Relaxed crystal structures

Rh2GeSb (P21/c), relaxed in r2SCAN:
{"group": "P2_1/c", "cell": {"a": 7.344, "b": 5.712, "c": 7.399, "beta": 119.66}, "sites": [["Rh", "4e", 0.2503, 0.0066, 0.2073], ["Rh", "4e", 0.2941, 1.0009, 0.7996], ["Ge", "4e", 0.4145, 0.1948, 0.5727], ["Sb", "4e", 0.0839, 0.8002, 0.4106]]}

Rh2GeSb (Pmn21), no spin, relaxed in r2SCAN:
{"group": "Pmn2_1", "cell": {"a": 3.718, "b": 5.697, "c": 6.38}, "sites": [["Rh", "2a", 0, 0.762, 0.204], ["Rh", "2a", 0, 0.2441, 0.3054], ["Ge", "2a", 0, 0.9504, 0.5932], ["Sb", "2a", 0, 0.4374, 0.9243]]}

Rh2GeBi (P21/c), relaxed in r2SCAN:
{"group": "P2_1/c", "cell": {"a": 7.435, "b": 5.801, "c": 7.537, "beta": 118.33}, "sites": [["Rh", "4e", 0.2778, 0.01, 0.2236], ["Rh", "4e", 0.313, 0.0018, 0.8001], ["Ge", "4e", 0.4101, 0.2024, 0.565], ["Bi", "4e", 0.0808, 0.7861, 0.4086]]}

Rh2SnGe (P21/c), relaxed in r2SCAN:
{"group": "P2_1/c", "cell": {"a": 7.28, "b": 5.734, "c": 7.382, "beta": 118.84}, "sites": [["Rh", "4e", 0.2702, 0.009, 0.2171], ["Rh", "4e", 0.3019, -0.0035, 0.7876], ["Ge", "4e", 0.4068, 0.2051, 0.5596], ["Sn", "4e", 0.0755, 0.791, 0.4018]]}

Rh2PbGe (Pmmn), relaxed in r2SCAN:
{"group": "Pmmn", "origin": 2, "cell": {"a": 3.797, "b": 5.781, "c": 6.532}, "sites": [["Rh", "4e", 0.25, 0.0024, 0.1947], ["Pb", "2a", 0.25, 0.25, 0.574], ["Ge", "2b", 0.25, 0.75, 0.8943]]}

Rh2SnGe (Pmmn), no spin, relaxed in r2SCAN:
{"group": "Pmmn", "origin": 2, "cell": {"a": 3.757, "b": 5.708, "c": 6.403}, "sites": [["Rh", "4e", 0.25, -0.0007, 0.2062], ["Sn", "2a", 0.25, 0.25, 0.5726], ["Ge", "2b", 0.25, 0.75, 0.8926]]}

Rh2GeTe (P21/c), relaxed in PBEsol:
{"group": "P2_1/c", "cell": {"a": 7.333, "b": 5.848, "c": 7.309, "beta": 119.91}, "sites": [["Rh", "4e", 0.2583, 0.0201, 0.2008], ["Rh", "4e", 0.2986, -0.0046, 0.8019], ["Ge", "4e", 0.4185, 0.1957, 0.5711], ["Te", "4e", 0.0889, 0.7944, 0.4112]]}

Rh3PbGe2 (P21/c), relaxed in PBEsol:
{"group": "P2_1/c", "cell": {"a": 10.431, "b": 5.759, "c": 7.36, "beta": 116.98}, "sites": [["Rh", "4e", 0.1977, 0.0114, 0.2127], ["Rh", "4e", 0.2206, 0.9986, 0.7927], ["Rh", "4e", 0.4872, 0.0063, 0.207], ["Ge", "4e", 0.2852, 0.1968, 0.5521], ["Ge", "4e", 0.4096, 0.7992, 0.444], ["Pb", "4e", 0.0489, 0.7853, 0.3976]]}

ErRhIn5 (P4/mmm), relaxed in r2SCAN:
{"group": "P4/mmm", "cell": {"a": 4.615, "c": 7.4}, "sites": [["Er", "1a", 0, 0, 0], ["Rh", "1b", 0, 0, 0.5], ["In", "1c", 0.5, 0.5, 0], ["In", "4i", 0, 0.5, 0.3]]}

Rh2InGe (Pmmn), relaxed in PBEsol:
{"group": "Pmmn", "origin": 2, "cell": {"a": 3.633, "b": 5.76, "c": 6.46}, "sites": [["Rh", "4e", 0.25, 0.5055, 0.1983], ["In", "2a", 0.25, 0.25, 0.5602], ["Ge", "2b", 0.25, 0.75, 0.8861]]}

Rh3PbGe2 (P21/c), relaxed in r2SCAN:
{"group": "P2_1/c", "cell": {"a": 10.566, "b": 5.774, "c": 7.401, "beta": 117.16}, "sites": [["Rh", "4e", 0.1981, 0.0116, 0.2188], ["Rh", "4e", 0.2195, 0.9993, 0.7913], ["Rh", "4e", 0.4879, 0.0053, 0.2089], ["Ge", "4e", 0.286, 0.2009, 0.5558], ["Ge", "4e", 0.4091, 0.7975, 0.4423], ["Pb", "4e", 0.0493, 0.7825, 0.3992]]}

RhGe (P6/mmm), no spin, relaxed in r2SCAN:
{"group": "P6/mmm", "cell": {"a": 5.376, "c": 3.955}, "sites": [["Rh", "3f", 0.5, 0, 0], ["Ge", "1a", 0, 0, 0], ["Ge", "2d", "1/3", "2/3", 0.5]]}

Rh3PbGe2 (P21/c), relaxed in r2SCAN:
{"group": "P2_1/c", "cell": {"a": 19.048, "b": 5.767, "c": 7.406, "beta": 97.31}, "sites": [["Rh", "4e", 0.0736, -0.0063, 0.6775], ["Rh", "4e", 0.067, 0.0006, 0.142], ["Rh", "4e", 0.2747, 0.0126, 0.9378], ["Rh", "4e", 0.2854, 0.9991, 0.5015], ["Rh", "4e", 0.4191, 0.0042, 0.7837], ["Rh", "4e", 0.4317, 0.9974, 0.3582], ["Ge", "4e", 0.0329, 0.7777, 0.3977], ["Ge", "4e", 0.3183, 0.1994, 0.2331], ["Ge", "4e", 0.3795, 0.7978, 0.0577], ["Ge", "4e", 0.4698, 0.1956, 0.0854], ["Pb", "4e", 0.1515, 0.227, 0.4391], ["Pb", "4e", 0.2004, 0.7797, 0.1929]]}
